Relaxed structures: P42/mbc PdSe(100) on Fd-3m Ge(111)

1 cell of PdSe(100) on 6 of Ge(111), with [001] along [1-21]; the film is strained by +3.0% and −1.4% in the plane and −0.3% along its normal. The learned potential PET-MAD placed the film on the substrate, for up to three pairs of terminations. DFT then relaxed up to 6 Å on each side of the interface, with the rest of the substrate held and the rest of the film rigid, and the same atoms of each slab alone.

The interface (84 Ge, 6 H, 48 Pd and 48 Se atoms), relaxed in r2SCAN+rVV10:
186
Lattice="0 6.9296 0 -12.0024 0 0 0 0 60.48" pbc="T T F"
H -9.992 1.156 7.604
H -5.991 1.156 7.604
H -1.99 1.156 7.604
H -11.992 4.621 7.604
H -7.991 4.621 7.604
H -3.99 4.621 7.604
Ge -9.993 1.157 9.145
Ge -5.992 1.157 9.145
Ge -1.992 1.157 9.145
Ge -11.994 4.622 9.145
Ge -7.993 4.622 9.145
Ge -3.992 4.622 9.145
Ge -11.994 2.312 9.925
Ge -7.994 2.312 9.925
Ge -3.993 2.312 9.925
Ge -9.994 5.776 9.925
Ge -5.993 5.776 9.925
Ge -1.992 5.776 9.925
Ge -11.995 2.311 12.37
Ge -7.994 2.311 12.37
Ge -3.993 2.311 12.37
Ge -9.994 5.775 12.37
Ge -5.994 5.775 12.37
Ge -1.993 5.775 12.37
Ge -11.995 0.001 13.192
Ge -7.995 0.001 13.192
Ge -3.994 0.001 13.192
Ge -9.995 3.465 13.192
Ge -5.994 3.465 13.192
Ge -1.994 3.465 13.192
Ge -8.002 0 15.641
Ge -4.001 0 15.641
Ge 0 0 15.641
Ge -10.002 3.465 15.641
Ge -6.001 3.465 15.641
Ge -2 3.465 15.641
Ge -10.002 1.155 16.457
Ge -6.001 1.155 16.457
Ge -2 1.155 16.457
Ge -8.002 4.62 16.457
Ge -4.001 4.62 16.457
Ge 0 4.62 16.457
Ge -10.002 1.155 18.907
Ge -6.001 1.155 18.907
Ge -2 1.155 18.907
Ge -8.002 4.62 18.907
Ge -4.001 4.62 18.907
Ge 0 4.62 18.907
Ge -8.002 2.31 19.724
Ge -4.001 2.31 19.724
Ge 0 2.31 19.724
Ge -10.002 5.775 19.724
Ge -6.001 5.775 19.724
Ge -2 5.775 19.724
Ge -8.002 2.31 22.174
Ge -4.001 2.31 22.174
Ge 0 2.31 22.174
Ge -10.002 5.775 22.174
Ge -6.001 5.775 22.174
Ge -2 5.775 22.174
Ge -8.002 0 22.991
Ge -4.001 0 22.991
Ge 0 0 22.991
Ge -10.002 3.465 22.991
Ge -6.001 3.465 22.991
Ge -2 3.465 22.991
Ge -7.99 0.005 25.431
Ge -0.054 0.015 25.433
Ge -2.028 3.445 25.427
Ge -4.007 0.02 25.46
Ge -10.023 3.49 25.454
Ge -6.015 3.488 25.454
Ge -10.015 1.142 26.144
Ge -3.996 4.623 26.246
Ge -0.055 4.626 26.22
Ge -6.016 1.179 26.272
Ge -8.017 4.637 26.314
Ge -2.024 1.165 26.352
Ge -9.976 1.08 28.553
Ge -5.926 1.139 28.73
Ge -3.907 4.549 28.682
Ge -12.001 4.592 28.659
Ge -7.693 4.651 28.799
Ge -2.052 1.155 28.863
Ge -8.005 2.209 29.424
Ge -11.916 2.279 29.411
Ge -9.973 5.692 29.384
Ge -1.974 5.718 29.567
Ge -4.058 2.336 29.715
Ge -5.683 5.846 29.676
Pd -8.593 4.063 31.033
Se -10.78 6.382 31.629
Se -10.876 2.584 31.675
Pd -8.8 1.011 31.814
Pd -0.729 0.993 32.043
Se -2.166 2.951 31.996
Pd -5.03 6.127 32.004
Se -2.453 6.131 31.972
Pd -4.533 2.563 32.088
Se -7.026 2.589 32.333
Se -7.418 6.03 32.327
Pd -10.573 4.521 33.139
Pd -1.738 4.513 33.806
Se -4.956 6.255 34.535
Se -4.933 2.789 34.587
Pd -7.386 2.629 34.762
Se -9.888 2.872 34.814
Se -9.905 6.164 34.824
Pd -7.422 6.356 34.759
Pd -11.579 1.057 34.97
Pd -3.327 1.054 35.083
Se -1.439 2.637 35.438
Se -1.435 6.417 35.442
Pd -4.397 4.534 36.16
Pd -10.371 4.528 36.557
Se -7.392 2.61 37.21
Se -7.374 6.434 37.212
Pd -9.28 1.051 37.602
Pd -5.524 1.066 37.747
Pd -1.41 2.785 37.937
Pd -1.408 6.295 37.941
Se -3.901 2.952 37.969
Se -3.901 6.124 37.967
Se -10.933 2.767 38.121
Se -10.932 6.264 38.13
Pd -7.648 4.515 38.743
Pd -4.467 4.534 39.764
Se -1.19 2.785 40.375
Se -1.189 6.281 40.386
Se -8.223 2.926 40.536
Se -8.223 6.097 40.536
Pd -10.716 2.76 40.564
Pd -10.711 6.263 40.569
Pd -6.602 1.056 40.758
Pd -2.839 1.068 40.903
Se -4.746 2.615 41.294
Se -4.731 6.444 41.293
Pd -1.756 4.518 41.947
Pd -7.755 4.515 42.365
Se -10.751 2.616 43.02
Se -10.731 6.441 43.017
Pd -8.845 1.07 43.411
Pd -0.598 1.054 43.557
Pd -4.712 6.267 43.742
Pd -4.713 2.758 43.75
Se -2.221 2.927 43.775
Se -2.223 6.098 43.776
Se -7.19 2.782 43.935
Se -7.191 6.28 43.922
Pd -10.473 4.535 44.55
Pd -1.649 4.515 45.571
Se -4.931 2.77 46.192
Se -4.928 6.264 46.181
Se -9.902 2.952 46.342
Se -9.902 6.122 46.346
Pd -7.412 2.79 46.374
Pd -7.408 6.294 46.368
Pd -11.522 1.064 46.564
Pd -3.283 1.054 46.713
Se -1.388 2.61 47.102
Se -1.374 6.437 47.097
Pd -4.37 4.532 47.757
Pd -10.371 4.528 48.17
Se -7.401 2.649 48.836
Se -7.398 6.423 48.83
Pd -9.277 1.069 49.217
Pd -5.552 1.071 49.325
Se -3.9 2.886 49.514
Se -3.898 6.183 49.508
Pd -1.395 2.642 49.576
Pd -1.39 6.417 49.571
Se -10.945 2.759 49.669
Se -10.94 6.305 49.668
Pd -7.635 4.538 50.438
Pd -4.682 4.538 51.152
Pd -10.547 2.499 52.037
Se -1.089 2.714 52.047
Se -1.095 6.35 52.043
Pd -10.55 6.575 52.033
Pd -6.486 1.077 52.122
Se -8.161 2.879 52.191
Se -8.163 6.204 52.188
Pd -2.862 1.07 52.406
Pd -2.523 4.529 52.649
Se -4.685 2.729 52.868
Se -4.696 6.35 52.862

The strained slab of P42/mbc PdSe(100) alone (48 Pd and 48 Se atoms), relaxed in r2SCAN+rVV10:
96
Lattice="0 6.9296 0 -12.0024 0 0 0 0 34.56" pbc="T T F"
Se -10.787 2.744 6.527
Se -10.791 6.391 6.531
Pd -8.592 4.56 6.62
Pd -8.948 1.1 6.957
Pd -0.591 1.103 7.266
Se -2.237 2.957 7.258
Se -2.237 6.18 7.258
Se -7.186 2.81 7.394
Pd -4.648 2.938 7.431
Pd -4.649 6.195 7.429
Se -7.19 6.315 7.393
Pd -10.673 4.567 8.241
Pd -1.634 4.568 9.004
Se -4.968 2.782 9.784
Se -4.967 6.35 9.78
Pd -7.425 2.75 9.865
Se -9.916 2.942 9.902
Se -9.917 6.185 9.908
Pd -7.423 6.373 9.865
Pd -11.53 1.1 10.141
Pd -3.264 1.102 10.174
Se -1.392 2.664 10.601
Se -1.391 6.47 10.604
Pd -4.359 4.567 11.256
Pd -10.391 4.559 11.681
Se -7.411 2.641 12.334
Se -7.393 6.465 12.336
Pd -9.3 1.082 12.726
Pd -5.543 1.097 12.871
Pd -1.43 2.816 13.061
Se -3.921 2.983 13.093
Se -3.92 6.155 13.091
Pd -1.427 6.326 13.066
Se -10.952 2.798 13.245
Se -10.952 6.294 13.254
Pd -7.668 4.546 13.867
Pd -4.487 4.565 14.888
Se -1.21 2.816 15.499
Se -1.209 6.312 15.51
Pd -10.736 2.791 15.689
Se -8.243 2.957 15.66
Se -8.243 6.128 15.661
Pd -10.731 6.294 15.693
Pd -6.621 1.087 15.882
Pd -2.858 1.099 16.027
Se -4.766 2.646 16.419
Se -4.751 6.475 16.417
Pd -1.775 4.549 17.071
Pd -7.775 4.546 17.489
Se -10.77 2.647 18.144
Se -10.751 6.472 18.141
Pd -8.864 1.1 18.535
Pd -0.618 1.085 18.681
Pd -4.733 2.789 18.875
Se -2.241 2.958 18.9
Se -2.243 6.129 18.9
Pd -4.732 6.298 18.866
Se -7.21 6.311 19.046
Se -7.21 2.813 19.06
Pd -10.493 4.566 19.674
Pd -1.669 4.546 20.695
Se -4.951 2.801 21.317
Se -4.948 6.295 21.305
Pd -7.432 2.821 21.499
Se -9.921 2.983 21.466
Se -9.922 6.153 21.47
Pd -7.428 6.324 21.492
Pd -11.542 1.095 21.688
Pd -3.302 1.085 21.837
Se -1.407 2.641 22.226
Se -1.393 6.468 22.221
Pd -4.39 4.562 22.881
Pd -10.391 4.559 23.295
Se -7.421 2.68 23.96
Se -7.418 6.454 23.955
Pd -9.296 1.1 24.341
Pd -5.572 1.102 24.449
Se -3.92 2.917 24.638
Se -3.918 6.213 24.632
Pd -1.415 2.673 24.701
Pd -1.41 6.448 24.696
Se -10.965 2.79 24.793
Se -10.959 6.335 24.792
Pd -7.654 4.569 25.562
Pd -4.702 4.568 26.276
Pd -6.505 1.108 27.246
Pd -10.567 2.53 27.162
Se -1.109 2.745 27.172
Se -1.115 6.381 27.167
Pd -10.57 6.606 27.158
Se -8.18 2.909 27.315
Se -8.182 6.235 27.312
Pd -2.881 1.101 27.53
Pd -2.543 4.559 27.773
Se -4.705 2.76 27.993
Se -4.716 6.381 27.986

The interface (84 Ge, 6 H, 48 Pd and 48 Se atoms), relaxed in r2SCAN+rVV10:
186
Lattice="0 6.9296 0 -12.0024 0 0 0 0 60.48" pbc="T T F"
H -9.992 1.156 7.67
H -5.991 1.156 7.67
H -1.99 1.156 7.67
H -11.992 4.621 7.67
H -7.991 4.621 7.67
H -3.99 4.621 7.67
Ge -9.993 1.157 9.211
Ge -5.992 1.157 9.211
Ge -1.992 1.157 9.211
Ge -11.994 4.622 9.211
Ge -7.993 4.622 9.211
Ge -3.992 4.622 9.211
Ge -11.994 2.312 9.991
Ge -7.994 2.312 9.991
Ge -3.993 2.312 9.991
Ge -9.994 5.776 9.991
Ge -5.993 5.776 9.991
Ge -1.992 5.776 9.991
Ge -11.995 2.311 12.436
Ge -7.994 2.311 12.436
Ge -3.993 2.311 12.436
Ge -9.994 5.775 12.436
Ge -5.994 5.775 12.436
Ge -1.993 5.775 12.436
Ge -11.995 0.001 13.258
Ge -7.995 0.001 13.258
Ge -3.994 0.001 13.258
Ge -9.995 3.465 13.258
Ge -5.994 3.465 13.258
Ge -1.994 3.465 13.258
Ge -8.002 0 15.707
Ge -4.001 0 15.707
Ge 0 0 15.707
Ge -10.002 3.465 15.707
Ge -6.001 3.465 15.707
Ge -2 3.465 15.707
Ge -10.002 1.155 16.523
Ge -6.001 1.155 16.523
Ge -2 1.155 16.523
Ge -8.002 4.62 16.523
Ge -4.001 4.62 16.523
Ge 0 4.62 16.523
Ge -10.002 1.155 18.973
Ge -6.001 1.155 18.973
Ge -2 1.155 18.973
Ge -8.002 4.62 18.973
Ge -4.001 4.62 18.973
Ge 0 4.62 18.973
Ge -8.002 2.31 19.79
Ge -4.001 2.31 19.79
Ge 0 2.31 19.79
Ge -10.002 5.775 19.79
Ge -6.001 5.775 19.79
Ge -2 5.775 19.79
Ge -8.002 2.31 22.24
Ge -4.001 2.31 22.24
Ge 0 2.31 22.24
Ge -10.002 5.775 22.24
Ge -6.001 5.775 22.24
Ge -2 5.775 22.24
Ge -8.002 0 23.057
Ge -4.001 0 23.057
Ge 0 0 23.057
Ge -10.002 3.465 23.057
Ge -6.001 3.465 23.057
Ge -2 3.465 23.057
Ge -0.035 0.003 25.471
Ge -9.985 3.471 25.5
Ge -6.02 3.479 25.548
Ge -2.028 3.47 25.497
Ge -8.046 6.901 25.536
Ge -4.038 6.916 25.509
Ge -0.005 4.613 26.234
Ge -6.05 1.141 26.328
Ge -2.037 1.146 26.266
Ge -10.052 1.155 26.281
Ge -8.011 4.606 26.447
Ge -4.014 4.624 26.379
Ge -0.001 4.622 28.645
Ge -2.025 1.111 28.691
Ge -10.177 1.228 28.718
Ge -5.977 1.198 28.823
Ge -3.902 4.67 28.858
Ge -8.003 4.661 28.993
Ge -8.143 2.277 29.547
Ge -10.095 5.857 29.519
Ge -3.933 2.319 29.563
Ge -0.169 2.386 29.583
Ge -5.939 5.793 29.747
Ge -1.87 5.801 29.653
Pd -6.947 0.819 31.158
Se -10.364 2.471 31.8
Se -3.379 2.666 31.921
Pd -0.78 2.7 31.926
Se -10.748 5.936 31.871
Se -3.661 6.301 31.94
Pd -1.268 5.868 31.992
Pd -5.168 4.406 32.272
Pd -8.948 4.316 32.358
Se -7.031 2.807 32.687
Se -7.078 5.882 32.774
Pd -10.031 0.793 33.448
Pd -3.957 0.974 33.725
Se -1.014 2.819 34.453
Se -0.993 5.918 34.505
Pd -2.915 4.397 34.839
Pd -11.167 4.33 35.048
Se -9.543 2.435 35.199
Pd -7.054 2.594 35.158
Pd -7.036 6.121 35.201
Se -4.579 2.688 35.347
Se -9.53 6.177 35.277
Se -4.552 6.165 35.336
Pd -1.29 0.914 36.004
Pd -10.135 0.892 36.996
Se -6.858 2.64 37.607
Se -6.857 6.074 37.618
Se -1.888 2.499 37.768
Pd -4.381 2.666 37.796
Pd -4.377 6.092 37.801
Se -1.889 6.258 37.768
Pd -0.267 4.37 37.989
Pd -8.506 4.358 38.135
Se -10.414 2.811 38.526
Se -10.399 5.911 38.525
Pd -7.423 0.908 39.179
Pd -1.42 0.91 39.597
Se -4.397 5.914 40.249
Se -4.416 2.809 40.252
Pd -2.51 4.356 40.643
Pd -6.266 4.372 40.789
Se -7.889 2.499 41.007
Pd -10.381 2.668 40.982
Pd -10.38 6.088 40.974
Se -7.891 6.257 41.008
Se -0.855 2.643 41.168
Se -0.856 6.075 41.154
Pd -4.139 0.891 41.782
Pd -7.317 0.91 42.803
Se -10.599 2.655 43.424
Se -10.596 6.091 43.413
Se -3.567 2.474 43.574
Pd -1.078 2.635 43.606
Pd -1.073 6.062 43.6
Se -3.568 6.233 43.578
Pd -5.188 4.362 43.796
Pd -8.95 4.372 43.945
Se -7.056 2.816 44.334
Se -7.041 5.918 44.329
Pd -10.038 0.894 44.989
Pd -4.037 0.897 45.403
Se -1.057 2.816 46.056
Se -1.039 5.921 46.057
Pd -2.946 4.375 46.448
Pd -11.192 4.359 46.593
Se -9.569 2.474 46.814
Pd -7.078 2.64 46.782
Pd -7.075 6.06 46.787
Se -9.568 6.231 46.813
Se -4.598 2.659 46.967
Se -4.597 6.092 46.976
Pd -1.313 0.91 47.588
Pd -10.179 0.89 48.555
Se -6.875 2.583 49.247
Se -1.93 2.523 49.32
Se -6.872 6.127 49.252
Se -1.922 6.21 49.315
Pd -4.42 2.632 49.434
Pd -4.413 6.099 49.439
Pd -0.305 4.362 49.459
Pd -8.471 4.354 49.726
Se -10.449 2.829 49.969
Se -10.442 5.884 49.972
Pd -7.626 0.893 50.866
Pd -1.162 0.901 50.988
Se -4.59 2.775 51.884
Se -4.583 5.953 51.89
Pd -6.673 4.364 52.197
Pd -2.749 4.359 52.225
Pd -10.676 2.876 52.355
Pd -10.68 5.858 52.356
Se -8.261 2.56 52.6
Se -8.266 6.168 52.607
Pd -3.181 0.902 52.701
Se -1.132 2.606 52.811
Se -1.135 6.123 52.809

The strained slab of P42/mbc PdSe(100) alone (48 Pd and 48 Se atoms), relaxed in r2SCAN+rVV10:
96
Lattice="0 6.9296 0 -12.0024 0 0 0 0 34.56" pbc="T T F"
Se -10.883 2.623 6.787
Se -10.884 6.097 6.787
Pd -5.738 0.898 6.929
Se -3.735 2.551 6.901
Se -3.734 6.179 6.91
Pd -1.236 2.876 7.212
Pd -1.235 5.845 7.216
Pd -9.252 4.361 7.278
Pd -5.32 4.364 7.445
Se -7.175 2.768 7.681
Se -7.174 5.96 7.688
Pd -10.195 0.895 8.383
Pd -3.794 0.905 8.818
Se -1.004 2.848 9.572
Se -0.999 5.89 9.578
Pd -2.949 4.372 9.751
Pd -11.119 4.363 10.017
Pd -7.075 2.608 10.134
Pd -7.071 6.115 10.142
Se -9.542 2.468 10.176
Se -9.537 6.25 10.175
Se -4.575 2.642 10.342
Se -4.574 6.103 10.348
Pd -1.3 0.907 10.973
Pd -10.141 0.889 11.975
Se -6.864 2.638 12.586
Se -6.863 6.072 12.597
Se -1.895 2.497 12.747
Se -1.895 6.255 12.747
Pd -4.388 2.663 12.775
Pd -4.383 6.09 12.78
Pd -0.273 4.367 12.968
Pd -8.513 4.355 13.114
Se -10.421 2.808 13.505
Se -10.405 5.909 13.503
Pd -7.43 0.905 14.158
Pd -1.427 0.908 14.576
Se -4.422 2.807 15.23
Se -4.403 5.912 15.227
Pd -2.517 4.353 15.622
Pd -6.272 4.369 15.768
Se -7.895 2.496 15.986
Pd -10.388 2.665 15.961
Pd -10.386 6.086 15.953
Se -7.897 6.254 15.987
Se -0.862 2.641 16.146
Se -0.863 6.072 16.133
Pd -4.145 0.888 16.761
Pd -7.324 0.908 17.782
Se -10.606 2.652 18.403
Se -10.603 6.089 18.392
Se -3.573 2.471 18.553
Pd -1.084 2.633 18.585
Pd -1.08 6.059 18.579
Se -3.574 6.23 18.557
Pd -5.194 4.359 18.775
Pd -8.957 4.369 18.924
Se -7.062 2.813 19.313
Se -7.048 5.916 19.308
Pd -10.044 0.891 19.968
Pd -4.043 0.895 20.381
Se -1.063 2.813 21.034
Se -1.046 5.919 21.036
Pd -2.952 4.372 21.427
Pd -11.198 4.357 21.571
Se -9.576 2.471 21.793
Pd -7.085 2.638 21.761
Pd -7.082 6.058 21.766
Se -9.575 6.228 21.792
Se -4.604 2.656 21.946
Se -4.604 6.089 21.954
Pd -1.32 0.908 22.567
Pd -10.186 0.887 23.534
Se -6.881 2.58 24.225
Se -6.879 6.124 24.231
Se -1.936 2.52 24.299
Se -1.928 6.207 24.294
Pd -4.426 2.63 24.413
Pd -0.312 4.359 24.438
Pd -4.419 6.096 24.418
Pd -8.477 4.352 24.705
Se -10.455 2.826 24.948
Se -10.449 5.881 24.951
Pd -7.632 0.891 25.844
Pd -1.168 0.898 25.966
Se -4.597 2.772 26.863
Se -4.59 5.95 26.869
Pd -6.68 4.362 27.176
Pd -2.755 4.357 27.204
Pd -10.683 2.874 27.334
Pd -10.686 5.856 27.335
Se -8.267 2.557 27.579
Se -8.272 6.165 27.586
Pd -3.187 0.899 27.68
Se -1.138 2.603 27.79
Se -1.142 6.12 27.788
